Na2H2I3Br (Fmm2)

This crystal was modelled from TlHBr2 (I4/mcm; itself a constructed crystal) by replacing 75% of the Br by I in an ordered pattern, then replacing Tl by Na.

How was it computed?
We optimised the atoms and lattice with plane-wave r2SCAN in our DFT code, keeping the symmetry. For comparison we relaxed it with PBEsol (our DFT code) and the machine-learned potential PET-OMat-S.

Computing times, on virtual CPUs of a shared AMD EPYC server
Method | k-points | One run
r2SCAN (our DFT code) | 5×5×5 | 73 s on 1 CPU
PBEsol (our DFT code) | 5×5×5 | 37 s on 1 CPU
rSCAN (GPAW) | 5×5×5 | not given
MS1 (VASP) | 5×5×5 | not given
HSE06 (VASP) | 3×3×3 | not given
PET-OMat-S | n/a | under 1 s on 1 CPU
One run is the wall time to compute the 8-atom cell from scratch, at fixed geometry with those k-points, plus any analysis of its bands, orbitals and charges, which differs between methods.

A machine-learned potential finds that this structure, once disturbed, distorts and gains at least 28 meV per atom. Spin-orbit coupling is left out of the properties listed below, though the crystal holds I. The formation energy's elemental references include the Br2 molecule and the I2 molecule.

Where are the atoms?
data_Na2H2I3Br
_symmetry_space_group_name_H-M 'Fmm2'
_symmetry_Int_Tables_number 42
_cell_length_a 7.834
_cell_length_b 10.901
_cell_length_c 10.637
_cell_angle_alpha 90
_cell_angle_beta 90
_cell_angle_gamma 90
loop_
_atom_site_label
_atom_site_fract_x
_atom_site_fract_y
_atom_site_fract_z
H1 0 0 0.4797
H2 0 0 0.0025
I1 0 0 0.6718
Br1 0 0 0.3294
I2 0 0.1746 0.0056
Na1 0.25 0.25 0.2526

What does the calculation predict?
Property | r2SCAN | PBEsol | PET-OMat-S
Band gap (eV) | 3.79 | 3.05 | n/a
Formation energy (eV/atom) | −0.864 | −0.818 | −0.757
Volume per atom (Å³) | 28.39 | 27.27 | 29.57
Harmonic-mean electron mass (m_e) | 0.297 | 0.266 | n/a
Long-wavelength refractive index | 1.89 | 2.00 | n/a

In r2SCAN the gap is direct; the valence edge is mainly I p; the conduction edge is mainly Na s and I s.

What is known of its stability?
At 0 K, r2SCAN finds it unstable, with imaginary vibration at the zone centre (down to 26i cm⁻¹).